Relaxed surfaces of Ta5B6 (Cmmm)

Miller indices refer to the conventional cell with roughly a = 3.1 Å, b = 22.6 Å, c = 3.3 Å. A slab's termination, or an adsorbate's site, needn't be the most stable one. Unless it was free, the lattice is the bulk crystal's, which may come from another functional.

A (131) slab (30 B and 25 Ta atoms), relaxed in r2SCAN:
55
Lattice="4.5474 0 0 -1.2924 11.8259 0 0 0 24.6982" pbc="T T F"
B 0.826 4.112 7.513
Ta 3.068 4.734 7.714
B -0.357 8.576 7.67
B 4.307 1.073 7.806
B -0.283 2.784 7.935
Ta 1.903 9.184 7.867
Ta 2.002 1.978 8.102
B 3.121 7.177 8.074
Ta 0.828 6.502 8.219
B 1.882 11.641 8.235
Ta -0.375 10.962 8.364
B 3.163 3.427 9.647
B 1.96 7.891 9.805
B 2.076 0.442 9.911
Ta 0.88 4.113 9.851
Ta -0.301 8.581 10.004
Ta 4.338 1.306 10.19
Ta 3.15 5.858 10.327
B 2.071 2.161 10.42
Ta 1.98 10.331 10.483
B 0.886 6.562 10.557
B -0.3 11.027 10.705
B 0.979 2.764 11.823
Ta 3.241 3.464 12.02
B -0.211 7.226 11.966
B 3.155 11.623 12.087
Ta 2.063 7.94 12.179
Ta 2.17 0.654 12.349
Ta 0.985 5.195 12.519
B -0.108 1.511 12.611
B 3.259 5.909 12.733
Ta -0.193 9.671 12.678
B 2.069 10.37 12.876
B 3.348 2.107 13.994
B 2.161 6.572 14.141
Ta 1.067 2.804 14.215
B 0.977 10.974 14.278
Ta -0.102 7.277 14.371
Ta 0.002 0.003 14.509
Ta 3.348 4.553 14.694
B 2.264 0.866 14.787
Ta 2.168 9.021 14.848
B 1.087 5.243 14.893
B -0.116 9.707 15.051
Ta 3.423 2.172 16.334
B 1.166 1.493 16.463
Ta 2.219 6.633 16.479
B -0.073 5.958 16.624
Ta 1.045 11.156 16.597
Ta 1.144 3.95 16.831
B 3.331 10.35 16.764
B 0.033 0.236 16.893
B 3.404 4.559 17.029
Ta -0.021 8.4 16.984
B 2.221 9.022 17.185

A (131) slab with B2 beyond the crystal's formula (62 B and 50 Ta atoms), relaxed in r2SCAN:
112
Lattice="9.0947 0 0 -1.2924 11.8259 0 0 0 28.7328" pbc="T T F"
B 4.34 8.233 8.95
B 4.359 6.734 9.428
B 1.015 2.802 9.535
B 5.564 2.794 9.571
Ta 3.26 3.406 9.728
B -0.173 7.284 9.669
Ta 7.814 3.403 9.753
Ta 2.174 7.862 9.827
Ta 6.545 7.851 9.815
B 7.762 11.59 9.826
B 3.171 11.654 9.842
B -0.078 1.466 9.883
Ta 2.175 0.694 10.135
Ta 6.753 0.712 10.148
B 4.446 1.506 10.076
B 7.818 5.886 10.145
Ta 0.99 5.169 10.234
Ta 5.589 5.079 10.3
B 3.246 5.752 10.266
Ta -0.189 9.638 10.356
Ta 4.35 9.816 10.367
B 2.053 10.401 10.368
B 6.634 10.391 10.389
B 3.362 2.121 11.681
B 7.905 2.132 11.713
B 2.174 6.556 11.77
B 6.717 6.573 11.785
Ta 1.074 2.805 11.889
Ta 5.629 2.798 11.919
B 0.989 10.958 11.906
Ta 4.445 7.247 11.953
Ta -0.097 7.275 11.992
B 5.555 10.995 11.966
Ta 4.534 0.025 12.233
Ta 7.796 11.824 12.214
B 2.269 0.859 12.45
Ta 3.345 4.526 12.36
Ta 7.908 4.543 12.366
B 6.828 0.866 12.473
Ta 2.191 9.019 12.462
Ta 6.719 9.025 12.467
B 1.082 5.244 12.57
B 5.64 5.247 12.607
B -0.092 9.713 12.697
B 4.454 9.739 12.713
B 1.186 1.453 13.861
B 5.73 1.459 13.878
B -0.001 5.922 13.966
B 4.545 5.923 13.961
Ta 3.443 2.156 14.07
Ta 7.996 2.156 14.071
B 3.361 10.313 14.09
B 7.909 10.314 14.093
Ta 2.278 6.631 14.158
Ta 6.816 6.633 14.181
Ta 1.086 11.17 14.359
Ta 5.632 11.173 14.374
B 0.101 0.204 14.64
B 4.648 0.205 14.642
Ta 1.194 3.884 14.552
Ta 5.732 3.886 14.574
Ta 0.014 8.361 14.662
Ta 4.566 8.361 14.663
B 3.465 4.594 14.772
B 8.01 4.596 14.767
B 2.28 9.058 14.854
B 6.824 9.064 14.872
B 3.556 0.778 16.02
B 8.102 0.804 16.036
B 2.37 5.27 16.126
B 6.928 5.273 16.163
Ta 1.29 1.492 16.265
Ta 5.819 1.498 16.271
B 1.181 9.651 16.26
B 5.74 9.658 16.283
Ta 0.102 5.974 16.366
Ta 4.665 5.991 16.373
Ta -1.078 10.519 16.519
Ta 3.476 10.493 16.5
Ta 8.107 3.242 16.741
Ta 3.565 3.27 16.779
Ta 2.381 7.719 16.814
Ta 6.936 7.712 16.844
B 1.162 11.348 16.767
B 5.728 11.385 16.826
B 1.293 3.945 16.948
B 5.836 3.961 16.962
B 0.105 8.385 17.02
B 4.648 8.397 17.051
B 1.375 0.126 18.343
B 5.957 0.116 18.365
Ta 3.659 0.701 18.366
Ta 8.199 0.879 18.377
Ta 2.421 5.438 18.433
B 4.764 4.766 18.466
Ta 7.019 5.348 18.499
B 0.192 4.631 18.587
Ta 1.257 9.805 18.585
Ta 5.835 9.823 18.598
B 3.564 9.012 18.657
B 8.088 9.051 18.85
Ta 1.465 2.666 18.918
Ta 5.836 2.656 18.905
B 3.547 10.689 18.891
B -1.045 10.753 18.907
Ta 0.196 7.114 18.979
Ta 4.75 7.112 19.005
B 8.182 3.233 19.063
B 2.445 7.723 19.161
B 6.995 7.715 19.198
B 3.651 3.783 19.305
B 3.67 2.284 19.783

A (131) slab with B4Ta3 beyond the crystal's formula (58 B and 48 Ta atoms), relaxed in r2SCAN:
106
Lattice="4.5474 0 0 1.9626 23.6517 0 0 0 24.6982" pbc="T T F"
B 0.813 4.159 7.565
B 2.873 20.491 7.642
B 4.295 1.134 7.811
Ta 3.056 4.769 7.77
B 4.169 8.542 7.764
B 2.975 12.851 7.821
Ta 1.881 9.146 7.947
Ta 5.138 21.099 7.853
B 4.255 2.834 7.971
Ta 1.989 2.032 8.129
B 3.111 7.16 8.182
Ta 5.229 13.635 8.157
Ta 4.055 18.474 8.168
B 5.123 23.536 8.229
Ta 0.811 6.496 8.321
B 1.877 11.56 8.257
B 2.967 14.481 8.258
B 1.802 19.194 8.27
Ta 2.871 22.863 8.349
Ta 4.161 10.902 8.427
B 1.874 15.295 9.356
B 3.153 3.456 9.688
Ta 4.154 15.889 9.748
B 5.254 19.753 9.733
B 2.073 0.482 9.913
Ta 0.868 4.133 9.908
B 1.941 7.88 9.908
B 5.319 12.225 9.952
Ta 2.979 20.468 9.974
Ta 4.227 8.561 10.105
Ta 1.869 17.687 10.15
Ta 4.331 1.333 10.2
Ta 3.033 13.069 10.215
B 2.064 2.184 10.446
Ta 3.137 5.861 10.429
B 5.33 13.945 10.411
B 4.158 18.398 10.454
Ta 5.234 22.199 10.456
Ta 1.959 10.299 10.56
B 0.873 6.563 10.667
B 2.957 22.888 10.689
B 4.228 10.978 10.769
B 4.241 14.604 11.726
B 0.97 2.766 11.853
Ta 1.97 15.277 11.92
B 3.055 19.041 11.858
Ta 3.232 3.462 12.059
B 4.319 7.221 12.081
B 3.15 11.61 12.113
Ta 5.333 19.767 12.092
B 6.412 23.455 12.078
Ta 2.17 0.654 12.349
Ta 2.045 7.937 12.298
Ta 5.425 12.48 12.349
Ta 4.257 17.024 12.4
B 4.438 1.505 12.62
Ta 0.969 5.193 12.606
B 3.152 13.351 12.585
B 1.984 17.74 12.617
Ta 3.071 21.498 12.639
B 3.247 5.919 12.841
Ta 4.333 9.683 12.778
B 5.333 22.194 12.845
B 2.062 10.357 12.973
B 2.075 13.983 13.93
B 3.345 2.072 14.009
B 5.43 18.397 14.032
Ta 4.344 14.661 14.139
Ta 1.068 2.762 14.242
B 2.144 6.563 14.245
B 0.972 11.015 14.288
Ta 3.165 19.099 14.269
B 4.239 22.777 14.252
Ta 4.434 7.274 14.548
Ta 3.269 11.892 14.483
Ta 1.971 23.627 14.498
Ta 2.076 16.399 14.593
Ta 3.323 4.492 14.724
B 5.531 12.736 14.746
B 2.267 0.827 14.785
B 4.362 17.08 14.79
Ta 5.435 20.827 14.79
B 1.049 5.207 14.966
Ta 2.149 9.072 14.95
B 3.15 21.504 15.01
B 4.429 9.665 15.342
Ta 3.432 2.097 16.349
Ta 2.141 14.059 16.271
B 4.501 5.766 16.428
B 3.336 10.48 16.44
B 4.425 13.401 16.441
Ta 5.492 18.465 16.377
B 1.179 1.424 16.47
Ta 2.247 6.487 16.53
Ta 1.074 11.325 16.542
B 3.192 17.8 16.516
Ta 4.313 22.928 16.57
B 2.047 22.126 16.727
Ta 1.165 3.861 16.846
Ta 4.421 15.814 16.751
B 0.045 0.174 16.888
B 3.327 12.11 16.877
B 2.133 16.419 16.935
Ta 3.246 20.191 16.928
B 3.43 4.47 17.056
B 5.49 20.802 17.134

A (131) slab with B4Ta3 beyond the crystal's formula (58 B and 48 Ta atoms), relaxed in r2SCAN:
106
Lattice="4.5474 0 0 1.9626 23.6517 0 0 0 24.6982" pbc="T T F"
B 4.059 15.935 7.493
B 0.803 4.175 7.575
B 4.174 8.576 7.693
Ta 1.771 16.549 7.734
B 4.283 1.141 7.831
Ta 3.05 4.769 7.769
B 3.004 12.884 7.802
Ta 1.89 9.184 7.877
B 2.963 14.592 7.923
B 4.249 2.848 7.986
Ta 5.253 13.784 8.102
Ta 1.966 2.07 8.163
B 3.094 7.197 8.175
B 1.876 11.628 8.24
Ta 4.041 18.26 8.208
Ta 0.805 6.514 8.272
Ta 4.163 10.954 8.367
B 1.781 18.885 8.363
Ta 2.838 22.925 8.397
B 3.157 0.006 8.499
B 1.862 15.232 9.649
B 5.253 19.714 9.594
B 3.151 3.475 9.718
B 1.963 7.898 9.822
Ta 4.132 15.91 9.848
B 2.081 0.498 9.933
Ta 0.865 4.157 9.925
B 5.326 12.264 9.907
Ta 2.981 20.379 9.929
Ta 4.245 8.593 10.024
Ta 4.331 1.366 10.228
Ta 3.039 13.118 10.182
Ta 1.863 17.622 10.342
Ta 3.132 5.879 10.397
B 5.324 13.969 10.419
Ta 5.243 22.167 10.368
B 2.06 2.213 10.488
Ta 1.976 10.337 10.492
B 4.142 18.341 10.526
B 0.871 6.574 10.609
B 4.246 11.029 10.707
B 2.969 22.861 10.669
B 4.228 14.579 11.818
B 0.97 2.791 11.901
B 3.063 19.049 11.884
B 4.338 7.25 11.986
Ta 1.95 15.268 12.016
B 6.402 23.439 12.04
Ta 3.237 3.483 12.106
B 3.154 11.627 12.09
Ta 5.336 19.732 12.097
Ta 2.065 7.964 12.195
Ta 2.17 0.654 12.349
Ta 5.425 12.48 12.349
Ta 4.238 16.996 12.503
Ta 0.966 5.228 12.601
B 3.148 13.333 12.608
Ta 3.065 21.477 12.593
B 4.448 1.521 12.659
Ta 4.353 9.692 12.683
B 1.965 17.711 12.712
B 3.24 5.911 12.814
B 5.333 22.17 12.797
B 2.075 10.381 12.88
B 3.333 2.1 14.029
B 2.056 13.931 13.992
B 5.432 18.386 14.089
B 2.16 6.62 14.172
Ta 4.327 14.623 14.206
B 4.243 22.748 14.211
Ta 1.059 2.793 14.331
B 0.978 10.991 14.279
Ta 3.171 19.081 14.302
Ta 4.44 7.339 14.356
Ta 3.263 11.842 14.516
Ta 1.971 23.595 14.47
Ta 2.058 16.367 14.674
B 2.259 0.811 14.765
Ta 3.322 4.581 14.769
B 5.524 12.696 14.792
Ta 5.437 20.804 14.773
Ta 2.17 9.051 14.85
B 4.34 17.063 14.877
B 4.441 9.728 15.05
B 3.152 21.485 14.98
B 1.05 5.247 15.104
B 1.183 1.302 16.2
Ta 3.465 2.035 16.301
B 4.521 6.075 16.335
Ta 2.139 14.007 16.332
Ta 5.498 18.447 16.426
Ta 2.262 6.7 16.49
B 4.427 13.332 16.458
B 3.208 17.763 16.523
Ta 4.337 22.891 16.535
Ta 1.05 11.177 16.596
B 2.054 22.113 16.713
B 3.339 10.368 16.775
Ta 4.412 15.776 16.821
B 0.057 0.167 16.867
B 3.299 12.077 16.896
Ta 3.252 20.192 16.929
Ta 4.532 8.411 16.964
B 2.128 16.385 17.005
B 5.5 20.785 17.124
B 2.243 9.026 17.205

A (131) slab with B4Ta5 beyond the crystal's formula (58 B and 50 Ta atoms), relaxed in r2SCAN:
108
Lattice="4.5474 0 0 1.9626 23.6517 0 0 0 24.6982" pbc="T T F"
B 0.875 4.102 7.524
B 4.057 15.949 7.518
Ta 3.126 4.729 7.708
B 4.209 8.584 7.653
Ta 1.753 16.563 7.724
B 2.854 20.399 7.674
B 3.011 12.907 7.804
Ta 1.921 9.197 7.86
B 2.96 14.616 7.932
Ta 5.102 21.011 7.898
B 3.153 7.187 8.038
Ta 2.032 2.023 8.113
Ta 5.248 13.811 8.104
B 1.779 19.004 8.121
B 4.334 2.856 8.192
Ta 0.866 6.518 8.208
B 1.884 11.649 8.227
Ta 4.043 18.325 8.236
Ta 4.177 10.973 8.359
Ta 2.839 22.717 8.393
B 5.058 23.391 8.512
B 3.222 3.425 9.619
B 1.853 15.256 9.655
B 1.984 7.908 9.797
B 5.179 19.71 9.823
B 2.056 0.43 9.867
Ta 0.933 4.138 9.855
B 5.329 12.273 9.911
Ta 4.116 15.936 9.858
Ta 4.267 8.591 9.991
Ta 2.911 20.411 10.022
Ta 4.333 1.287 10.093
Ta 3.04 13.135 10.19
Ta 3.184 5.877 10.312
Ta 1.827 17.677 10.341
B 2.088 2.155 10.413
B 5.318 13.987 10.423
B 0.922 6.582 10.546
Ta 1.988 10.339 10.478
Ta 5.19 22.132 10.539
B 4.107 18.379 10.573
B 4.253 11.032 10.699
B 2.919 22.839 10.737
B 1.014 2.76 11.778
B 4.222 14.588 11.828
Ta 3.282 3.461 11.984
B 4.364 7.238 11.954
Ta 1.936 15.286 12.027
B 3.009 19.043 11.982
B 3.159 11.625 12.086
B 6.391 23.453 12.097
Ta 2.087 7.949 12.168
Ta 5.284 19.755 12.191
Ta 2.17 0.654 12.349
Ta 5.425 12.48 12.349
Ta 1.019 5.205 12.507
Ta 4.215 17.012 12.53
B 4.459 1.507 12.601
B 3.144 13.335 12.612
B 3.294 5.918 12.716
Ta 4.367 9.674 12.672
B 1.939 17.723 12.745
Ta 3.02 21.499 12.714
B 2.081 10.372 12.87
B 5.289 22.201 12.92
B 3.383 2.121 13.961
B 2.05 13.929 13.999
B 2.195 6.581 14.126
Ta 1.113 2.829 14.16
Ta 4.314 14.621 14.22
B 5.38 18.379 14.152
B 0.985 10.973 14.275
B 4.215 22.806 14.285
Ta 4.476 7.284 14.357
Ta 3.118 19.083 14.386
Ta 3.262 11.826 14.508
Ta 0.007 0.022 14.605
Ta 3.392 4.549 14.677
Ta 2.035 16.37 14.707
B 2.284 0.879 14.832
Ta 2.187 9.025 14.841
B 5.521 12.687 14.787
Ta 5.37 20.822 14.843
B 1.124 5.25 14.875
B 4.318 17.053 14.902
B 4.449 9.705 15.043
B 3.08 21.535 15.079
B 1.244 1.569 16.186
Ta 3.464 2.243 16.305
Ta 2.125 13.987 16.339
Ta 2.259 6.635 16.462
B 4.418 13.312 16.472
Ta 5.436 18.442 16.491
B 1.968 22.105 16.507
B 4.523 5.956 16.577
Ta 1.055 11.15 16.594
Ta 4.271 22.937 16.586
B 3.15 17.774 16.66
Ta 1.201 3.949 16.8
B 3.342 10.344 16.766
Ta 4.381 15.763 16.838
B 3.291 12.054 16.894
B 3.448 4.561 17.025
Ta 4.55 8.397 16.974
B 2.094 16.377 17.046
Ta 3.177 20.232 16.99
B 2.246 9.011 17.181
B 5.428 20.858 17.174

A (131) slab with B4Ta5 beyond the crystal's formula (58 B and 50 Ta atoms), relaxed in r2SCAN:
108
Lattice="9.0947 0 0 -1.2924 11.8259 0 0 0 24.6982" pbc="T T F"
B 0.841 4.112 7.489
B 5.4 4.096 7.541
Ta 3.103 4.717 7.716
Ta 7.638 4.729 7.728
B -0.368 8.571 7.67
B 4.175 8.581 7.663
B 8.86 1.062 7.767
B -0.224 2.764 7.786
Ta 1.886 9.199 7.877
Ta 6.423 9.195 7.872
Ta 1.97 1.967 8.101
Ta 6.643 2.05 8.127
B 3.106 7.191 8.097
B 7.662 7.172 8.085
B 6.405 11.653 8.145
B 4.3 2.852 8.177
Ta 0.832 6.504 8.219
Ta 5.371 6.506 8.222
Ta -0.403 10.936 8.375
Ta 4.172 10.932 8.385
B 1.825 11.564 8.498
B 3.193 3.407 9.616
B 7.714 3.448 9.685
Ta 0.897 4.106 9.842
B 1.957 7.893 9.803
B 6.5 7.894 9.808
B 2.087 0.42 9.887
B 6.597 0.46 9.895
Ta 5.442 4.128 9.868
Ta -0.31 8.577 10.007
Ta 4.234 8.594 10.004
Ta 4.342 1.293 10.11
Ta 8.892 1.312 10.181
Ta 3.148 5.861 10.324
Ta 7.701 5.865 10.332
B 2.079 2.15 10.411
B 6.625 2.169 10.438
Ta 1.964 10.308 10.515
Ta 6.507 10.338 10.491
B 0.884 6.558 10.555
B 5.436 6.571 10.561
B -0.324 11.023 10.712
B 4.24 11.027 10.722
B 0.995 2.756 11.812
B 5.533 2.764 11.803
Ta 3.253 3.455 12.001
Ta 7.801 3.465 12.022
B -0.213 7.226 11.966
B 4.334 7.23 11.969
B 3.147 11.626 12.094
B 7.697 11.625 12.086
Ta 2.058 7.929 12.172
Ta 6.606 7.948 12.184
Ta 2.178 0.65 12.346
Ta 6.709 0.658 12.352
Ta 0.989 5.186 12.514
Ta 5.537 5.206 12.526
B -0.102 1.51 12.612
B 4.448 1.508 12.604
B 3.261 5.905 12.729
B 7.808 5.909 12.733
Ta -0.206 9.67 12.676
Ta 4.342 9.68 12.697
B 2.062 10.37 12.896
B 6.6 10.379 12.886
B 3.355 2.107 13.977
B 7.919 2.112 13.986
B 2.159 6.564 14.137
B 6.711 6.577 14.144
Ta 1.088 2.796 14.207
Ta 5.631 2.827 14.183
B 0.97 10.966 14.26
B 5.516 10.985 14.287
Ta -0.106 7.27 14.366
Ta 4.447 7.274 14.374
Ta 7.798 11.822 14.518
Ta 4.546 0.016 14.589
Ta 3.361 4.54 14.694
Ta 7.905 4.557 14.691
B 2.291 0.849 14.803
B 6.8 0.889 14.811
Ta 2.153 9.006 14.83
B 1.095 5.241 14.891
B 5.638 5.241 14.895
Ta 6.698 9.028 14.856
B -0.119 9.686 15.013
B 4.402 9.728 15.083
B 5.77 1.571 16.2
Ta 3.423 2.203 16.313
Ta 7.998 2.198 16.323
Ta 2.224 6.629 16.477
Ta 6.763 6.631 16.479
B 3.295 10.283 16.522
B 1.19 1.482 16.553
B 4.489 5.943 16.602
B -0.067 5.963 16.613
Ta 0.952 11.084 16.572
Ta 5.624 11.168 16.597
Ta 1.171 3.939 16.826
Ta 5.709 3.936 16.822
B 0.027 0.247 16.931
B 7.819 10.37 16.912
B 3.42 4.554 17.035
B 7.963 4.563 17.028
Ta -0.043 8.405 16.971
Ta 4.492 8.418 16.982
B 2.195 9.038 17.157
B 6.754 9.023 17.21

A (131) slab with B6Ta3 beyond the crystal's formula (60 B and 48 Ta atoms), relaxed in r2SCAN:
108
Lattice="4.5474 0 0 1.9626 23.6517 0 0 0 24.6982" pbc="T T F"
B 0.815 4.157 7.557
B 2.906 20.48 7.645
B 4.159 8.573 7.727
B 4.306 1.127 7.812
Ta 3.055 4.769 7.762
B 2.958 12.931 7.813
Ta 1.872 9.176 7.92
Ta 5.162 21.08 7.86
B 4.258 2.831 7.963
Ta 1.993 2.025 8.126
B 3.102 7.175 8.131
Ta 5.202 13.745 8.148
B 2.825 14.615 8.157
Ta 4.128 18.419 8.162
B 5.14 23.529 8.249
Ta 0.807 6.513 8.291
B 1.837 11.633 8.273
B 1.639 15.963 8.259
B 1.841 19.216 8.273
Ta 4.13 10.947 8.398
Ta 2.887 22.852 8.353
B 3.152 3.457 9.683
B 1.878 15.163 9.729
Ta 4.151 15.901 9.704
B 5.279 19.731 9.738
B 2.081 0.477 9.915
Ta 0.866 4.139 9.9
B 1.933 7.899 9.881
B 5.309 12.234 9.925
Ta 3.003 20.449 9.978
Ta 4.217 8.572 10.061
Ta 4.334 1.329 10.2
Ta 3.023 13.095 10.209
Ta 1.888 17.651 10.16
B 2.064 2.186 10.443
Ta 3.13 5.872 10.409
B 5.291 13.945 10.441
Ta 1.954 10.316 10.52
B 4.182 18.388 10.464
Ta 5.246 22.191 10.461
B 0.865 6.572 10.639
B 4.223 11.004 10.733
B 2.967 22.879 10.692
B 0.964 2.774 11.848
B 4.234 14.598 11.782
B 3.068 19.028 11.872
Ta 1.973 15.288 11.99
Ta 3.226 3.471 12.055
B 4.308 7.241 12.057
B 3.151 11.613 12.098
Ta 5.346 19.75 12.099
B 6.416 23.451 12.082
Ta 2.17 0.654 12.349
Ta 2.035 7.942 12.266
Ta 5.425 12.48 12.349
Ta 4.268 17.018 12.432
B 4.434 1.51 12.617
Ta 0.957 5.211 12.599
B 3.152 13.347 12.6
B 1.995 17.72 12.642
Ta 3.077 21.49 12.643
Ta 4.329 9.673 12.708
B 3.234 5.933 12.826
B 5.338 22.186 12.85
B 2.068 10.363 12.917
B 3.335 2.081 14.007
B 2.079 13.957 13.965
B 5.437 18.388 14.059
Ta 1.056 2.77 14.237
B 2.121 6.572 14.234
Ta 4.348 14.644 14.179
B 1.011 11.015 14.257
Ta 3.172 19.088 14.289
B 4.239 22.775 14.256
Ta 4.414 7.309 14.538
Ta 3.279 11.865 14.49
Ta 1.969 23.631 14.498
Ta 2.086 16.389 14.637
Ta 3.3 4.511 14.72
B 2.259 0.832 14.783
B 5.54 12.727 14.773
B 4.369 17.061 14.817
Ta 5.437 20.822 14.799
B 1.023 5.23 14.96
Ta 2.152 9.06 14.994
B 4.425 9.797 14.97
B 3.15 21.503 15.015
Ta 3.416 2.108 16.345
Ta 2.172 14.013 16.301
B 1.163 1.432 16.449
B 4.461 5.744 16.425
B 4.664 8.997 16.439
B 4.466 13.327 16.425
Ta 5.496 18.447 16.408
Ta 2.174 6.541 16.537
B 3.477 10.345 16.541
Ta 1.101 11.215 16.55
B 3.2 17.786 16.568
Ta 4.309 22.935 16.572
B 2.044 22.13 16.736
Ta 1.141 3.881 16.838
Ta 4.43 15.784 16.778
B 0.034 0.182 16.886
B 3.345 12.03 16.885
Ta 3.247 20.192 16.937
B 2.143 16.387 16.971
B 3.397 4.481 17.053
B 5.488 20.804 17.142

A (131) slab with B6Ta3 beyond the crystal's formula (60 B and 48 Ta atoms), relaxed in r2SCAN:
108
Lattice="9.0947 0 0 -1.2924 11.8259 0 0 0 24.6982" pbc="T T F"
B 5.466 4.022 7.586
B 0.695 4.113 7.551
Ta 7.591 4.698 7.732
B -0.362 8.54 7.681
B 4.166 8.601 7.715
B 4.277 1.129 7.825
B 8.84 1.058 7.794
B -0.298 2.758 7.802
Ta 1.894 9.23 7.87
Ta 6.43 9.174 7.878
Ta 1.953 1.982 8.111
Ta 6.544 1.985 8.123
B 4.253 2.817 8.186
Ta 0.841 6.445 8.192
Ta 5.306 6.488 8.222
B 7.655 7.169 8.161
B 6.418 11.638 8.25
B 1.867 11.676 8.245
B 3.075 7.331 8.379
Ta -0.388 10.967 8.37
Ta 4.154 10.977 8.371
B 3.159 3.414 9.56
B 7.693 3.427 9.689
Ta 0.887 4.119 9.828
B 1.986 7.899 9.78
B 6.5 7.872 9.797
B 6.62 0.441 9.926
B 2.067 0.452 9.901
Ta 5.418 4.128 9.867
Ta -0.292 8.576 10.001
Ta 4.25 8.616 10.036
Ta 4.337 1.316 10.194
Ta 8.882 1.3 10.2
Ta 3.153 5.864 10.314
Ta 7.699 5.863 10.338
B 2.068 2.16 10.421
B 6.616 2.164 10.434
B 0.884 6.543 10.536
Ta 1.971 10.342 10.485
Ta 6.524 10.331 10.478
B 5.432 6.562 10.559
B -0.308 11.027 10.704
B 4.244 11.033 10.717
B 0.985 2.758 11.812
B 5.524 2.759 11.823
Ta 3.241 3.449 12.004
Ta 7.794 3.465 12.031
B -0.206 7.223 11.956
B 4.329 7.213 11.964
B 3.154 11.623 12.092
B 7.698 11.622 12.086
Ta 2.069 7.937 12.167
Ta 6.611 7.939 12.191
Ta 2.169 0.65 12.347
Ta 6.718 0.659 12.351
Ta 0.984 5.196 12.508
Ta 5.526 5.198 12.531
B -0.103 1.513 12.612
B 4.441 1.512 12.606
B 3.266 5.921 12.734
B 7.8 5.911 12.743
Ta -0.199 9.669 12.667
Ta 4.354 9.685 12.694
B 2.071 10.376 12.875
B 6.61 10.377 12.886
B 3.351 2.102 13.981
B 7.903 2.107 13.994
B 2.163 6.572 14.14
Ta 1.071 2.803 14.22
Ta 5.624 2.792 14.213
B 6.71 6.591 14.162
B 0.978 10.971 14.264
B 5.527 10.975 14.277
Ta -0.104 7.271 14.36
Ta 4.442 7.271 14.384
Ta 0.005 0.009 14.498
Ta 3.258 11.819 14.504
Ta 3.345 4.518 14.662
Ta 7.887 4.559 14.698
B 2.267 0.868 14.772
B 6.82 0.856 14.797
Ta 2.177 9.006 14.831
B 5.609 5.236 14.918
B 1.095 5.263 14.901
Ta 6.708 9.015 14.87
B -0.098 9.708 15.009
B 4.436 9.721 15.138
Ta 3.441 2.157 16.327
Ta 7.983 2.168 16.328
B 4.52 5.803 16.32
B 1.177 1.497 16.448
B 5.728 1.459 16.453
B -0.06 5.966 16.538
Ta 2.289 6.647 16.476
Ta 6.754 6.689 16.507
B 3.342 10.317 16.512
Ta 1.05 11.149 16.575
Ta 5.642 11.152 16.588
Ta 5.701 3.904 16.829
Ta 1.165 3.961 16.82
B 4.61 0.18 16.874
B 0.047 0.25 16.905
B 7.893 10.376 16.897
B 3.429 4.533 16.983
B 7.957 4.595 17.017
Ta 0.004 8.437 16.966
B 6.9 9.022 17.148
B 2.129 9.112 17.112

A (131) slab with B4Ta beyond the crystal's formula (58 B and 46 Ta atoms), relaxed in r2SCAN:
104
Lattice="4.5474 0 0 1.9626 23.6517 0 0 0 24.6982" pbc="T T F"
B 0.792 4.185 7.586
B 2.726 20.651 7.67
B 4.262 1.168 7.811
Ta 3.036 4.786 7.788
B 4.162 8.538 7.788
B 2.981 12.847 7.82
Ta 5.064 21.125 7.862
B 4.233 2.861 8.012
Ta 1.872 9.143 7.963
Ta 1.97 2.053 8.14
B 3.091 7.168 8.249
Ta 5.24 13.638 8.164
B 1.878 11.556 8.266
B 2.981 14.474 8.254
B 1.819 19.374 8.345
Ta 2.815 22.904 8.34
B 5.097 23.566 8.254
Ta 0.793 6.503 8.353
Ta 4.16 10.9 8.436
B 1.911 15.427 9.239
B 5.21 19.671 9.599
B 3.137 3.471 9.711
Ta 4.183 15.855 9.746
B 2.056 0.503 9.92
Ta 0.852 4.143 9.934
B 1.933 7.882 9.935
Ta 3.006 20.447 9.922
B 5.322 12.222 9.955
Ta 4.217 8.559 10.134
Ta 4.316 1.36 10.207
Ta 3.035 13.074 10.212
Ta 1.917 17.688 10.162
B 5.32 13.935 10.416
B 4.163 18.354 10.357
B 2.051 2.2 10.466
Ta 3.12 5.865 10.463
Ta 5.232 22.224 10.459
Ta 1.953 10.298 10.567
B 0.854 6.555 10.7
B 2.949 22.898 10.673
B 4.221 10.98 10.775
B 4.25 14.592 11.732
B 3.083 19.03 11.815
B 0.959 2.774 11.872
Ta 1.984 15.271 11.905
Ta 5.362 19.756 12.039
Ta 3.219 3.468 12.087
B 4.3 7.23 12.128
B 3.148 11.609 12.116
B 6.414 23.456 12.072
Ta 2.17 0.654 12.349
Ta 2.031 7.94 12.32
Ta 5.425 12.48 12.349
Ta 4.272 17.02 12.378
B 4.436 1.504 12.626
B 3.155 13.351 12.583
B 2.002 17.731 12.571
Ta 3.084 21.493 12.611
Ta 0.94 5.204 12.659
Ta 4.319 9.69 12.793
B 5.343 22.187 12.827
B 3.22 5.931 12.883
B 2.052 10.368 12.966
B 2.082 13.98 13.923
B 3.354 2.063 14.025
B 5.449 18.405 13.998
Ta 4.349 14.662 14.131
Ta 1.071 2.736 14.239
Ta 3.182 19.096 14.235
B 4.252 22.761 14.232
B 2.139 6.607 14.341
B 0.983 11.026 14.282
Ta 4.386 7.272 14.536
Ta 3.268 11.886 14.486
Ta 1.986 23.6 14.491
Ta 2.086 16.401 14.565
B 5.528 12.738 14.744
B 2.284 0.806 14.778
Ta 3.296 4.513 14.776
B 4.369 17.078 14.763
Ta 5.451 20.818 14.764
Ta 2.12 9.106 14.952
B 3.166 21.49 14.987
B 1.093 5.29 15.1
B 4.391 9.533 15.46
Ta 2.142 14.06 16.262
Ta 5.51 18.458 16.345
B 1.205 1.394 16.444
Ta 3.488 2.056 16.358
B 4.483 5.586 16.353
B 3.321 10.486 16.444
B 4.424 13.405 16.433
B 3.211 17.793 16.45
Ta 1.063 11.323 16.534
Ta 4.332 22.907 16.558
Ta 4.431 15.817 16.735
B 2.069 22.1 16.687
Ta 1.239 3.835 16.836
B 0.078 0.141 16.887
B 3.321 12.114 16.878
B 2.141 16.422 16.91
Ta 3.266 20.175 16.91
B 3.576 4.31 17.028
B 5.51 20.775 17.113
